Relaxed structures from a DFT study of these cases:
- tetrakis(ethylmethylamido)hafnium adsorbed on a full inhibitor layer of butanethiol (bound by BuSH → C4H9S* + ½ H2; 6.1 per nm²) on bare Cu(111)
- the reaction [C4H9S]* + Hf(NEtMe)4 → NEtMe* + [C4H9S]Hf(NEtMe)3* (Hf(NEtMe)4 = tetrakis(ethylmethylamido)hafnium) at a full inhibitor layer of butanethiol (bound by BuSH → C4H9S* + ½ H2; 6.1 per nm²) on bare Cu(111)
- the reaction Hf(NEtMe)4 → Hf(NEtMe)3* + NEtMe* (Hf(NEtMe)4 = tetrakis(ethylmethylamido)hafnium) at a full inhibitor layer of butanethiol (bound by BuSH → C4H9S* + ½ H2; 6.1 per nm²) on bare Cu(111)
- the reaction Hf(NEtMe)4 → C12H31HfN4* + H* (by C-H scission; Hf(NEtMe)4 = tetrakis(ethylmethylamido)hafnium) at a full inhibitor layer of butanethiol (bound by BuSH → C4H9S* + ½ H2; 6.1 per nm²) on bare Cu(111)
- tetrakis(ethylmethylamido)hafnium adsorbed on a full inhibitor layer of butanethiol (bound by BuSH → C4H9S* + ½ H2; 6.1 per nm²), less one molecule per cell, on bare Cu(111)
- the reaction Hf(NEtMe)4 → C12H31HfN4* + H* (by C-H scission; Hf(NEtMe)4 = tetrakis(ethylmethylamido)hafnium) at a full inhibitor layer of butanethiol (bound by BuSH → C4H9S* + ½ H2; 6.1 per nm²), less one molecule per cell, on bare Cu(111)
- the reaction [C4H9S]* + Hf(NEtMe)4 → NEtMe* + [C4H9S]Hf(NEtMe)3* (Hf(NEtMe)4 = tetrakis(ethylmethylamido)hafnium) at a full inhibitor layer of butanethiol (bound by BuSH → C4H9S* + ½ H2; 6.1 per nm²), less one molecule per cell, on bare Cu(111)
- the reaction Hf(NEtMe)4 → Hf(NEtMe)3* + NEtMe* (Hf(NEtMe)4 = tetrakis(ethylmethylamido)hafnium) at a full inhibitor layer of butanethiol (bound by BuSH → C4H9S* + ½ H2; 6.1 per nm²), less one molecule per cell, on bare Cu(111)

They can include metastable forms and reference structures, such as a clean host or a free molecule. Learned potentials proposed many of the starting structures, and made any amorphous part.

A slab (C48Cu108H113HfN4S9), relaxed in r2SCAN+rVV10 with the first 54 atoms held:
283
Lattice="13.0813 0 0 -6.5407 11.3288 0 0 0 35" pbc="T T F"
Cu 2.907 0 6
Cu 7.267 0 6
Cu 11.628 0 6
Cu 0.727 1.259 6
Cu 5.087 1.259 6
Cu 9.448 1.259 6
Cu -1.454 2.518 6
Cu 2.907 2.518 6
Cu 7.267 2.518 6
Cu 0.727 3.776 6
Cu 5.087 3.776 6
Cu 9.448 3.776 6
Cu -1.454 5.035 6
Cu 2.907 5.035 6
Cu 7.267 5.035 6
Cu -3.634 6.294 6
Cu 0.727 6.294 6
Cu 5.087 6.294 6
Cu -1.454 7.553 6
Cu 2.907 7.553 6
Cu 7.267 7.553 6
Cu -3.634 8.811 6
Cu 0.727 8.811 6
Cu 5.087 8.811 6
Cu -5.814 10.07 6
Cu -1.453 10.07 6
Cu 2.907 10.07 6
Cu 1.454 0 8.056
Cu 5.814 0 8.056
Cu 10.174 0 8.056
Cu -0.727 1.259 8.056
Cu 3.634 1.259 8.056
Cu 7.994 1.259 8.056
Cu 1.454 2.518 8.056
Cu 5.814 2.518 8.056
Cu 10.174 2.518 8.056
Cu -0.727 3.776 8.056
Cu 3.634 3.776 8.056
Cu 7.994 3.776 8.056
Cu -2.907 5.035 8.056
Cu 1.454 5.035 8.056
Cu 5.814 5.035 8.056
Cu -0.727 6.294 8.056
Cu 3.634 6.294 8.056
Cu 7.994 6.294 8.056
Cu -2.907 7.553 8.056
Cu 1.454 7.553 8.056
Cu 5.814 7.553 8.056
Cu -5.087 8.811 8.056
Cu -0.727 8.811 8.056
Cu 3.634 8.811 8.056
Cu -2.907 10.07 8.056
Cu 1.454 10.07 8.056
Cu 5.814 10.07 8.056
Cu 2.166 1.248 10.132
Cu 6.526 1.248 10.133
Cu 10.885 1.248 10.133
Cu -0.006 2.515 10.091
Cu 4.356 2.515 10.093
Cu 8.716 2.515 10.094
Cu 2.177 3.756 10.093
Cu 6.538 3.756 10.095
Cu 10.898 3.756 10.095
Cu -0.016 5.025 10.134
Cu 4.346 5.024 10.133
Cu 8.705 5.024 10.134
Cu -2.186 6.291 10.093
Cu 2.175 6.291 10.092
Cu 6.535 6.291 10.093
Cu -0.003 7.533 10.095
Cu 4.357 7.532 10.096
Cu 8.718 7.532 10.095
Cu -2.196 8.801 10.133
Cu 2.163 8.8 10.135
Cu 6.525 8.8 10.133
Cu -4.365 10.068 10.093
Cu -0.005 10.067 10.094
Cu 4.354 10.066 10.093
Cu -2.183 11.309 10.094
Cu 2.177 11.309 10.095
Cu 6.537 11.308 10.092
Cu 0.732 1.253 12.14
Cu 5.095 1.253 12.145
Cu 9.451 1.253 12.149
Cu -1.446 2.558 12.146
Cu 2.915 2.556 12.147
Cu 7.276 2.557 12.148
Cu 0.734 3.721 12.142
Cu 5.095 3.722 12.145
Cu 9.455 3.723 12.146
Cu -1.45 5.029 12.148
Cu 2.913 5.028 12.143
Cu 7.273 5.028 12.148
Cu -3.627 6.333 12.147
Cu 0.733 6.334 12.147
Cu 5.094 6.332 12.148
Cu -1.448 7.497 12.143
Cu 2.912 7.497 12.146
Cu 7.273 7.496 12.144
Cu -3.632 8.805 12.148
Cu 5.092 8.804 12.148
Cu -5.807 10.112 12.144
Cu -1.448 10.112 12.146
Cu 2.912 10.111 12.146
Cu -3.627 11.276 12.145
Cu 0.734 11.275 12.146
Cu 5.093 11.273 12.142
Cu 0.728 8.805 12.151
S 3.587 1.249 13.916
S 7.932 1.248 13.922
S 12.295 1.251 13.908
S 1.394 5.026 13.911
S 5.758 5.024 13.919
S 10.11 5.028 13.921
S -0.806 8.805 13.916
S 3.57 8.807 13.914
S 7.919 8.804 13.914
H 1.029 0.39 15.236
H 9.74 2.122 15.25
H 1.013 2.161 15.222
H -1.162 4.15 15.247
H 3.199 5.916 15.231
H 5.377 0.359 15.258
H 9.727 0.352 15.254
C 0.389 1.271 15.336
H 5.381 2.129 15.257
H 3.186 4.146 15.257
H 7.554 4.14 15.259
C 2.559 5.037 15.348
H -1.18 5.92 15.258
H 7.547 5.911 15.262
H -3.385 7.908 15.267
H 0.985 7.941 15.273
H 5.346 7.922 15.277
H -3.372 9.678 15.264
H 0.971 9.711 15.262
H 5.34 9.693 15.285
C 4.746 1.245 15.36
C 9.1 1.242 15.359
C -1.804 5.028 15.359
C 6.917 5.023 15.363
C -4.013 8.798 15.363
C 0.344 8.821 15.366
C 4.708 8.805 15.374
C -0.39 1.275 16.637
C 1.775 5.063 16.645
H 3.225 7.928 16.649
H 3.293 0.376 16.68
H 7.649 0.387 16.691
H 12.042 0.392 16.675
C 3.957 1.249 16.655
C 8.324 1.251 16.662
H -1.061 2.142 16.656
H 3.3 2.126 16.677
H 7.678 2.137 16.694
H 5.477 4.137 16.686
H 9.85 4.129 16.686
H 1.105 4.195 16.683
C -2.583 5.013 16.661
C 6.129 5.018 16.659
H -3.255 5.879 16.693
H 1.123 5.945 16.658
H 5.46 5.886 16.68
H -1.111 7.944 16.679
H 7.595 7.941 16.667
C -4.811 8.805 16.652
C -0.454 8.823 16.656
C 3.897 8.794 16.656
H -5.459 9.691 16.675
H -1.12 9.694 16.671
H 3.247 9.676 16.684
H 1.177 0.427 17.846
H 9.911 2.094 17.849
H 1.165 2.175 17.827
H -1.003 4.158 17.848
H 3.351 5.931 17.825
H 9.876 0.348 17.851
H 5.498 0.366 17.875
C 4.849 1.248 17.894
C 9.232 1.235 17.889
C 0.51 1.297 17.867
H 5.521 2.112 17.858
H 3.316 4.186 17.867
H 7.696 4.165 17.866
C -1.677 5.022 17.889
C 7.025 5.031 17.895
C 2.672 5.073 17.878
H -1.028 5.904 17.854
H 7.676 5.912 17.86
H -3.282 7.9 17.869
H 5.425 7.876 17.861
H 1.1 7.963 17.869
C -3.928 8.785 17.895
C 0.433 8.832 17.897
C 4.766 8.751 17.909
H -3.251 9.647 17.876
H 5.431 9.622 17.925
H 1.089 9.709 17.868
H 12.138 0.432 19.22
C -0.286 1.305 19.163
C 4.047 1.273 19.188
C 8.458 1.252 19.201
H -0.924 2.193 19.229
H 3.416 2.165 19.241
C -2.454 5.005 19.199
C 6.234 5.027 19.197
C 1.88 5.12 19.178
H 1.239 6.005 19.219
H 3.257 7.852 19.187
H 7.674 7.932 19.239
C 3.942 8.704 19.191
C -4.74 8.797 19.183
C -0.364 8.828 19.195
H -5.365 9.693 19.24
H 3.385 0.405 19.261
H 7.797 0.383 19.281
H 7.831 2.146 19.277
H 5.6 4.138 19.271
H 10.004 4.109 19.277
H 1.231 4.244 19.273
H -3.116 5.872 19.277
H 5.578 5.9 19.264
H -1.006 7.944 19.262
H 3.338 9.609 19.307
H -1.013 9.706 19.266
H 0.363 1.294 20.043
H 2.538 5.142 20.049
H 9.131 1.242 20.061
H 4.697 1.272 20.067
H -1.781 5.019 20.061
H 6.896 5.039 20.066
H 4.58 8.613 20.072
H -4.096 8.781 20.066
H 0.293 8.83 20.069
H 5.755 10.362 21.029
H -0.017 3.329 21.2
H 2.332 2.957 21.261
H -2.741 10.384 21.406
H -5.646 10.544 21.532
H 11.516 1.481 21.839
H 6.633 8.997 21.756
C 6.475 10.083 21.813
H -2.074 8.812 21.882
H 10.779 3.066 22.122
C -2.336 9.81 22.243
C -0.15 3.062 22.261
C 11.579 2.393 22.436
C 2.226 2.853 22.35
H -1.414 10.295 22.568
N 0.959 2.239 22.704
H 3.067 2.252 22.703
H 4.65 8.143 22.67
H 3.997 10.558 22.72
H 2.324 3.862 22.782
H -0.141 4.022 22.807
H -4.236 9.172 23.021
N 6.055 10.542 23.122
C -3.36 9.727 23.373
H 11.395 2.123 23.481
C 4.704 10.167 23.475
C 4.486 8.663 23.616
Hf 0.881 0.532 23.836
H 3.462 8.453 23.932
N -3.8 11.017 23.87
H 4.61 0.715 24.001
H -2.935 9.134 24.201
H 5.17 8.241 24.355
H 4.453 10.661 24.419
C 3.763 0.392 24.622
H 3.346 1.295 25.084
H -0.032 3.167 25.121
H -2.372 11.098 25.435
N 0.3 1.171 25.694
H 6.505 9.779 25.877
C -0.071 2.537 26.011
H -4.879 10.141 26.219
H -1.089 2.594 26.426
C -5.897 10.224 26.609
H 0.605 2.977 26.76
C 0.276 0.344 26.886
H 12.353 0.383 27.34
H 7.125 9.631 27.523
H 0.962 0.755 27.646

A slab (C48Cu108H113HfN4S9), relaxed in r2SCAN+rVV10 with the first 54 atoms held:
283
Lattice="13.0813 0 0 -6.5407 11.3288 0 0 0 35" pbc="T T F"
Cu 2.907 0 6
Cu 7.267 0 6
Cu 11.628 0 6
Cu 0.727 1.259 6
Cu 5.087 1.259 6
Cu 9.448 1.259 6
Cu -1.454 2.518 6
Cu 2.907 2.518 6
Cu 7.267 2.518 6
Cu 0.727 3.776 6
Cu 5.087 3.776 6
Cu 9.448 3.776 6
Cu -1.454 5.035 6
Cu 2.907 5.035 6
Cu 7.267 5.035 6
Cu -3.634 6.294 6
Cu 0.727 6.294 6
Cu 5.087 6.294 6
Cu -1.454 7.553 6
Cu 2.907 7.553 6
Cu 7.267 7.553 6
Cu -3.634 8.811 6
Cu 0.727 8.811 6
Cu 5.087 8.811 6
Cu -5.814 10.07 6
Cu -1.453 10.07 6
Cu 2.907 10.07 6
Cu 1.454 0 8.056
Cu 5.814 0 8.056
Cu 10.174 0 8.056
Cu -0.727 1.259 8.056
Cu 3.634 1.259 8.056
Cu 7.994 1.259 8.056
Cu 1.454 2.518 8.056
Cu 5.814 2.518 8.056
Cu 10.174 2.518 8.056
Cu -0.727 3.776 8.056
Cu 3.634 3.776 8.056
Cu 7.994 3.776 8.056
Cu -2.907 5.035 8.056
Cu 1.454 5.035 8.056
Cu 5.814 5.035 8.056
Cu -0.727 6.294 8.056
Cu 3.634 6.294 8.056
Cu 7.994 6.294 8.056
Cu -2.907 7.553 8.056
Cu 1.454 7.553 8.056
Cu 5.814 7.553 8.056
Cu -5.087 8.811 8.056
Cu -0.727 8.811 8.056
Cu 3.634 8.811 8.056
Cu -2.907 10.07 8.056
Cu 1.454 10.07 8.056
Cu 5.814 10.07 8.056
Cu 2.168 1.25 10.13
Cu 10.887 1.25 10.131
Cu 6.528 1.25 10.131
Cu -0.003 2.517 10.089
Cu 4.359 2.517 10.091
Cu 8.719 2.517 10.092
Cu 2.18 3.758 10.091
Cu 6.54 3.758 10.093
Cu 10.901 3.758 10.093
Cu -0.013 5.026 10.13
Cu 4.348 5.026 10.131
Cu 8.708 5.026 10.131
Cu -2.183 6.293 10.091
Cu 2.178 6.293 10.09
Cu 6.538 6.293 10.091
Cu -0.001 7.535 10.092
Cu 4.36 7.534 10.093
Cu 8.721 7.534 10.093
Cu -2.194 8.803 10.131
Cu 2.166 8.802 10.132
Cu 6.527 8.802 10.131
Cu -4.362 10.069 10.091
Cu -0.002 10.07 10.092
Cu 4.358 10.068 10.091
Cu -2.181 11.311 10.092
Cu 2.179 11.311 10.093
Cu 6.54 11.31 10.09
Cu 0.733 1.253 12.139
Cu 5.096 1.254 12.143
Cu 9.454 1.254 12.145
Cu -1.443 2.559 12.143
Cu 2.917 2.558 12.143
Cu 7.279 2.558 12.145
Cu 0.737 3.722 12.137
Cu 5.097 3.723 12.142
Cu 9.458 3.724 12.142
Cu -1.447 5.029 12.144
Cu 2.913 5.029 12.14
Cu 7.275 5.028 12.143
Cu -3.623 6.334 12.144
Cu 0.736 6.336 12.142
Cu 5.096 6.333 12.144
Cu -1.445 7.499 12.139
Cu 2.916 7.498 12.14
Cu 7.277 7.497 12.14
Cu -3.63 8.806 12.145
Cu 0.731 8.807 12.146
Cu 5.094 8.805 12.146
Cu -5.804 10.113 12.141
Cu -1.445 10.112 12.144
Cu 2.915 10.112 12.142
Cu -3.625 11.277 12.141
Cu 0.736 11.277 12.142
Cu 5.096 11.274 12.137
S 3.581 1.251 13.912
S 7.934 1.252 13.918
S 12.291 1.254 13.908
S 1.387 5.029 13.907
S 5.759 5.026 13.914
S 10.114 5.029 13.917
S -0.8 8.808 13.911
S 3.569 8.808 13.911
S 7.914 8.806 13.909
H 1.032 0.414 15.241
H 9.734 2.139 15.249
H 0.996 2.185 15.226
H 3.207 5.915 15.214
H 5.372 0.366 15.259
H 9.729 0.368 15.259
C 0.382 1.287 15.34
H 5.376 2.137 15.252
H -1.167 4.149 15.252
H 3.176 4.144 15.255
H 7.552 4.141 15.257
C 2.559 5.043 15.341
H -1.171 5.92 15.25
H 7.555 5.912 15.251
H -3.374 7.93 15.257
H 5.355 7.943 15.274
H 1.002 7.97 15.271
H -3.381 9.701 15.252
H 0.963 9.74 15.26
H 5.33 9.714 15.28
C 4.741 1.253 15.358
C 9.099 1.256 15.36
C -1.802 5.033 15.357
C 6.921 5.027 15.358
C -4.011 8.813 15.355
C 0.349 8.841 15.364
C 4.709 8.819 15.371
C -0.397 1.282 16.641
C 1.78 5.087 16.641
C -4.802 8.813 16.649
H 3.288 0.388 16.68
H 7.65 0.398 16.694
H 12.046 0.391 16.68
C 3.952 1.26 16.654
C 8.321 1.265 16.662
H -1.079 2.141 16.66
H 3.296 2.139 16.675
H 7.671 2.148 16.693
H 1.095 4.231 16.685
H 5.472 4.16 16.685
H 9.842 4.157 16.691
C -2.579 5.032 16.66
C 6.136 5.033 16.656
H -3.238 5.908 16.692
H 5.479 5.911 16.679
H 1.144 5.981 16.654
H -1.087 7.94 16.681
H 3.242 7.922 16.653
H 7.617 7.938 16.67
C -0.448 8.831 16.655
C 3.901 8.799 16.655
H -5.461 9.69 16.675
H -1.129 9.69 16.671
H 3.237 9.672 16.683
H 9.88 0.372 17.85
H 1.181 0.455 17.85
H 9.904 2.119 17.846
H 1.149 2.203 17.827
H -1.007 4.157 17.843
H -1.006 5.904 17.846
H 3.378 5.929 17.811
H 5.496 0.379 17.87
C 0.504 1.317 17.871
C 4.846 1.261 17.891
C 9.231 1.255 17.888
H 5.518 2.126 17.854
H 3.31 4.184 17.857
H 7.695 4.159 17.857
C -1.668 5.031 17.885
C 7.035 5.034 17.889
C 2.684 5.084 17.87
H 7.699 5.906 17.853
H -3.248 7.934 17.854
H 5.448 7.91 17.859
H 1.128 8.003 17.864
C -3.909 8.808 17.886
C 4.773 8.773 17.907
C 0.443 8.858 17.894
H -3.248 9.682 17.86
H 1.08 9.749 17.863
H 5.422 9.657 17.921
H 12.149 0.437 19.234
C -0.288 1.319 19.171
C 4.048 1.284 19.189
C 8.459 1.269 19.202
H -0.936 2.198 19.238
H 3.414 2.175 19.243
C -2.438 5.028 19.2
C 6.249 5.038 19.194
C 1.899 5.148 19.173
H 1.275 6.046 19.216
H 3.288 7.844 19.192
H 7.728 7.924 19.248
C 3.952 8.713 19.19
C -4.709 8.806 19.181
C -0.349 8.836 19.196
H -5.356 9.687 19.239
H 3.389 0.413 19.263
H 7.805 0.397 19.286
H 7.828 2.16 19.279
H 10.002 4.144 19.28
H 5.599 4.16 19.266
H 1.234 4.285 19.273
H -3.083 5.908 19.282
H 5.609 5.923 19.267
H -0.969 7.937 19.266
H 3.326 9.604 19.301
H -1.017 9.699 19.269
H 0.368 1.319 20.046
H 2.562 5.159 20.041
H 4.701 1.285 20.064
H 9.136 1.264 20.06
H -1.76 5.028 20.057
H 6.914 5.033 20.061
H 4.593 8.643 20.072
H -4.056 8.812 20.057
H 0.313 8.854 20.066
H 5.802 10.346 21.054
H 0.08 3.377 21.184
H 2.466 3.057 21.346
H -2.755 10.481 21.477
H -5.592 10.55 21.528
H 6.69 9.013 21.827
C 6.533 10.102 21.839
H 11.598 1.569 21.917
H -2.061 8.914 21.932
H 10.871 3.172 22.11
C -0.058 3.163 22.256
C -2.325 9.908 22.302
C 2.317 2.968 22.432
C -1.415 2.513 22.463
H -1.4 10.402 22.607
N 1.041 2.353 22.747
H 4.069 10.53 22.745
H 3.146 2.375 22.827
H -0.041 4.148 22.757
H 2.394 3.983 22.855
H 4.822 8.14 22.924
H -4.203 9.255 23.117
N 6.127 10.616 23.131
H 11.481 2.303 23.522
C -3.322 9.81 23.456
C 4.79 10.234 23.528
Hf 0.933 0.627 23.846
C 4.625 8.743 23.813
N -3.757 11.094 23.976
H 4.66 0.781 24.095
H 3.606 8.524 24.139
H -2.876 9.212 24.268
H 4.528 10.804 24.425
H 5.316 8.427 24.597
C 3.815 0.46 24.722
H 3.406 1.362 25.191
H -0.063 3.236 25.414
H -2.316 11.16 25.528
N 0.302 1.201 25.688
H 6.881 10.491 26.12
C -0.071 2.494 26.215
H -1.083 2.473 26.649
C 0.218 0.117 26.656
H 0.61 2.852 26.998
H 12.287 0.086 27.092
H 2.262 0.157 27.36
C 1.254 0.179 27.776
H 1.147 1.091 28.366
H -5.399 10.659 28.454

A slab (C36Cu108H81S9), relaxed in r2SCAN+rVV10 with the first 54 atoms held:
234
Lattice="13.0813 0 0 -6.5407 11.3288 0 0 0 27.5" pbc="T T F"
Cu 2.907 0 6
Cu 7.267 0 6
Cu 11.628 0 6
Cu 0.727 1.259 6
Cu 5.087 1.259 6
Cu 9.448 1.259 6
Cu -1.454 2.518 6
Cu 2.907 2.518 6
Cu 7.267 2.518 6
Cu 0.727 3.776 6
Cu 5.087 3.776 6
Cu 9.448 3.776 6
Cu -1.454 5.035 6
Cu 2.907 5.035 6
Cu 7.267 5.035 6
Cu -3.634 6.294 6
Cu 0.727 6.294 6
Cu 5.087 6.294 6
Cu -1.454 7.553 6
Cu 2.907 7.553 6
Cu 7.267 7.553 6
Cu -3.634 8.811 6
Cu 0.727 8.811 6
Cu 5.087 8.811 6
Cu -5.814 10.07 6
Cu -1.453 10.07 6
Cu 2.907 10.07 6
Cu 1.454 0 8.055
Cu 5.814 0 8.055
Cu 10.174 0 8.055
Cu -0.727 1.259 8.055
Cu 3.634 1.259 8.055
Cu 7.994 1.259 8.055
Cu 1.454 2.518 8.055
Cu 5.814 2.518 8.055
Cu 10.174 2.518 8.055
Cu -0.727 3.776 8.055
Cu 3.634 3.776 8.055
Cu 7.994 3.776 8.055
Cu -2.907 5.035 8.055
Cu 1.454 5.035 8.055
Cu 5.814 5.035 8.055
Cu -0.727 6.294 8.055
Cu 3.634 6.294 8.055
Cu 7.994 6.294 8.055
Cu -2.907 7.553 8.055
Cu 1.454 7.553 8.055
Cu 5.814 7.553 8.055
Cu -5.087 8.811 8.055
Cu -0.727 8.811 8.055
Cu 3.634 8.811 8.055
Cu -2.907 10.07 8.055
Cu 1.454 10.07 8.055
Cu 5.814 10.07 8.055
Cu 2.17 1.23 10.086
Cu 6.505 1.228 10.095
Cu 10.896 1.25 10.096
Cu -0.02 2.522 10.096
Cu 4.368 2.5 10.1
Cu 8.723 2.527 10.076
Cu 2.177 3.757 10.074
Cu 6.535 3.768 10.075
Cu 10.904 3.755 10.109
Cu -0.01 5.032 10.134
Cu 4.351 5.021 10.137
Cu 8.715 5.036 10.139
Cu -2.171 6.309 10.112
Cu 2.182 6.285 10.104
Cu 6.547 6.29 10.107
Cu -4.348 7.546 10.107
Cu -0.002 7.537 10.105
Cu 4.37 7.529 10.101
Cu -2.191 8.816 10.148
Cu 2.183 8.792 10.118
Cu 6.53 8.795 10.129
Cu -0.034 10.049 10.078
Cu -4.35 10.073 10.107
Cu 4.359 10.075 10.116
Cu -2.184 11.287 10.133
Cu 2.164 11.288 10.096
Cu 6.518 11.297 10.101
Cu 9.4 1.238 12.061
Cu 0.724 1.26 12.071
Cu 2.907 2.493 12.081
Cu 7.268 2.462 12.066
Cu 0.73 3.694 12.137
Cu 5.093 3.689 12.15
Cu -1.449 5.02 12.146
Cu 2.926 7.479 12.139
Cu 7.274 7.48 12.147
Cu -3.633 8.842 12.148
Cu 0.774 8.837 12.092
Cu 5.096 8.825 12.149
Cu -5.817 10.142 12.141
Cu 0.696 11.297 12.094
Cu 2.878 0.035 12.185
Cu 11.632 0.007 12.206
Cu 5.12 1.241 12.168
Cu 11.629 2.511 12.203
Cu 9.425 3.682 12.151
Cu 2.913 4.982 12.154
Cu 7.272 4.98 12.158
Cu 0.725 6.335 12.157
Cu 5.094 6.319 12.16
Cu -3.615 6.353 12.152
Cu -1.45 7.56 12.179
Cu 2.894 10.145 12.178
S -0.686 8.986 13.737
S 1.397 5.04 13.91
S 5.759 5.048 13.925
S 10.095 5.037 13.883
S 3.569 8.782 13.893
S 7.89 8.801 13.886
S 4.149 0.44 14.001
S 11.535 1.255 14.101
H 8.522 1.756 14.215
H 0.73 1.907 14.562
H 2.761 2.24 14.931
H 0.434 0.221 15.026
H 7.153 2.547 15
C 0.027 1.237 15.067
H 0.465 7.363 15.127
H 6.87 0.133 15.238
C 3.672 1.718 15.235
C 8.037 1.927 15.184
H -1.128 4.342 15.238
C 0.206 8.418 15.241
H 1.14 8.987 15.246
H -3.289 9.452 15.209
H 4.486 2.449 15.262
H 3.336 4.647 15.298
H 7.722 4.673 15.285
H -1.362 6.095 15.29
H 2.848 6.347 15.298
H 7.206 6.364 15.314
H -3.595 7.702 15.298
H 5.178 7.761 15.342
C -4.062 8.69 15.347
H 5.395 9.519 15.277
C -1.872 5.131 15.359
C 2.481 5.32 15.386
C 6.859 5.33 15.392
C 4.658 8.722 15.392
C 7.645 0.62 15.843
H 8.748 2.501 15.782
H 1.961 11.264 15.857
C -0.21 1.69 16.498
H -0.593 2.716 16.494
C -0.588 8.685 16.509
H -1.013 9.694 16.461
H 2.619 0.39 16.569
C 3.516 1.021 16.581
H 5.671 4.053 16.633
C -2.664 4.992 16.645
H -1.443 8.002 16.568
H 2.984 8.192 16.631
C -4.85 8.898 16.628
H -5.343 9.878 16.594
H 4.366 0.342 16.713
H 9.93 4.011 16.666
H 1.334 4.053 16.677
C 1.696 5.087 16.661
C 6.089 5.067 16.671
H 0.798 5.713 16.66
H 5.232 5.747 16.724
H 9.61 5.734 16.66
H 7.425 8.16 16.692
C 3.843 8.87 16.664
H 3.43 9.883 16.713
H 10.938 0.827 16.848
H 0.764 1.726 17.005
H 5.74 11.097 17.227
C 7.13 0.839 17.265
C 11.934 0.804 17.303
H 6.431 1.688 17.263
H 0.025 11.294 17.609
H 2.596 2.624 17.711
H 4.344 2.656 17.687
H 1.088 9.292 17.705
C 3.482 1.985 17.759
H 0.773 7.576 17.754
C 0.28 8.554 17.758
H -3.171 9.552 17.799
H -1.012 4.399 17.893
H 7.733 4.443 17.91
H 3.424 4.761 17.902
C -1.802 5.157 17.893
C 6.948 5.205 17.925
C 2.518 5.371 17.914
H -1.287 6.123 17.851
H 7.462 6.175 17.908
H 2.862 6.41 17.889
H 5.037 7.558 17.88
H -3.481 7.836 17.905
C 4.659 8.586 17.923
C -3.976 8.813 17.874
H 5.546 9.225 17.941
H 8.825 1.98 17.98
H 8.905 0.255 18.316
C 8.228 1.114 18.281
C 11.856 1.224 18.763
H 11.494 2.251 18.858
H 4.193 0.368 19.073
C 3.512 1.273 19.108
C -0.485 8.73 19.062
H -0.961 9.715 19.107
H -5.292 9.989 19.138
H -0.239 1.181 19.237
H 1.382 4.086 19.248
C -2.609 5.06 19.181
C 1.742 5.119 19.2
C 6.141 5.074 19.209
H -3.365 5.849 19.233
H -1.27 7.977 19.174
H 2.988 8.131 19.241
C 3.859 8.79 19.203
C -4.767 9.028 19.157
H 11.184 0.588 19.341
H 5.646 4.099 19.255
H 9.945 4.104 19.255
H 0.865 5.768 19.268
H 5.373 5.85 19.28
H 7.556 8.251 19.289
H 3.489 9.816 19.28
H 2.563 0.81 19.382
Cu 5.574 1.223 19.721
H 3.752 1.963 19.945
H 0.18 8.662 19.925
S 7.638 1.429 19.993
H -4.119 9.014 20.036
H 6.782 5.14 20.089
H -1.969 5.153 20.06
H 2.361 5.301 20.081
H 4.466 8.591 20.088
